Relaxed structures: C2/m SrBi2O4(100) on R3m GeTe(11-20)

1 cell of SrBi2O4(100) on 1 of GeTe(11-20), with [010] along [1-10-1]; the film is strained by +1.9% and −2.8% in the plane and +0.6% along its normal. The learned potential PET-MAD placed the film on the substrate, for up to three pairs of terminations. DFT then relaxed up to 6 Å on each side of the interface, with the rest of the substrate held and the rest of the film rigid, and the same atoms of each slab alone.

The interface (8 Bi, 11 Ge, 16 O, 4 Sr and 11 Te atoms), relaxed in r2SCAN+rVV10:
50
Lattice="4.3195 0 0 0.281 6.0019 0 0 0 53.76" pbc="T T F"
Te 4.105 2.761 6.696
Ge 4.02 0.068 6.965
Ge 2.08 2.937 8.576
Te 2.084 5.783 8.769
Ge 4.233 0.078 11.041
Te 4.142 2.795 10.962
Ge 2.281 2.988 13.026
Te 2.133 5.795 13.026
Te 4.152 2.794 15.114
Ge 4.582 5.989 15.114
Ge 2.281 2.988 17.202
Te 2.133 5.795 17.202
Te 4.152 2.794 19.291
Ge 4.582 5.989 19.291
Ge 2.281 2.988 21.379
Te 2.133 5.795 21.379
Ge 4.221 0.068 23.37
Te 4.123 2.778 23.466
Ge 2.065 2.93 25.726
Te 2.06 5.784 25.652
Ge 4.01 0.104 27.492
Te 4.078 2.763 27.61
Bi 2.035 1.118 30.699
O 4.183 0.505 31.039
O 2.29 5.022 31.08
Bi 4.443 4.333 31.208
O 2.052 1.908 32.575
O 4.391 4.456 33.216
Sr 4.205 0.861 33.778
Sr 2.201 3.706 34.344
O 2.014 0.11 34.958
O 4.344 2.691 35.494
Bi 1.971 0.172 36.971
O 2.22 4.02 37.134
O 4.396 5.495 37.14
Bi 4.366 3.371 37.421
Bi 4.161 0.514 40.326
O 4.414 4.394 40.604
O 2.27 5.865 40.612
Bi 2.237 3.713 40.773
O 4.186 1.197 42.25
O 2.196 3.8 42.789
Sr 2.009 0.188 43.414
Sr 4.325 3.032 43.954
O 4.415 5.436 44.57
O 2.158 1.999 45.123
Bi 4.369 5.512 46.581
O 4.343 3.353 46.717
O 2.197 4.83 46.69
Bi 2.174 2.717 47.022

The strained slab of C2/m SrBi2O4(100) alone (8 Bi, 16 O and 4 Sr atoms), relaxed in r2SCAN+rVV10:
28
Lattice="4.3195 0 0 0.281 6.0019 0 0 0 30.24" pbc="T T F"
Bi 2.05 1.149 6.957
O 4.197 0.531 7.295
O 2.303 5.053 7.326
Bi 4.453 4.368 7.439
O 2.064 1.911 8.838
O 4.403 4.454 9.443
Sr 4.217 0.863 10.03
Sr 2.211 3.707 10.59
O 2.026 0.108 11.205
O 4.356 2.693 11.741
Bi 1.983 0.174 13.217
O 2.231 4.022 13.381
O 4.407 5.497 13.387
Bi 4.378 3.373 13.668
Bi 4.173 0.516 16.573
O 4.426 4.396 16.851
O 2.282 5.868 16.859
Bi 2.249 3.716 17.02
O 4.197 1.199 18.497
O 2.208 3.803 19.036
Sr 2.021 0.19 19.661
Sr 4.337 3.035 20.2
O 4.427 5.439 20.817
O 2.17 2.001 21.37
Bi 4.38 5.514 22.827
O 2.209 4.832 22.936
O 4.355 3.356 22.964
Bi 2.186 2.719 23.268
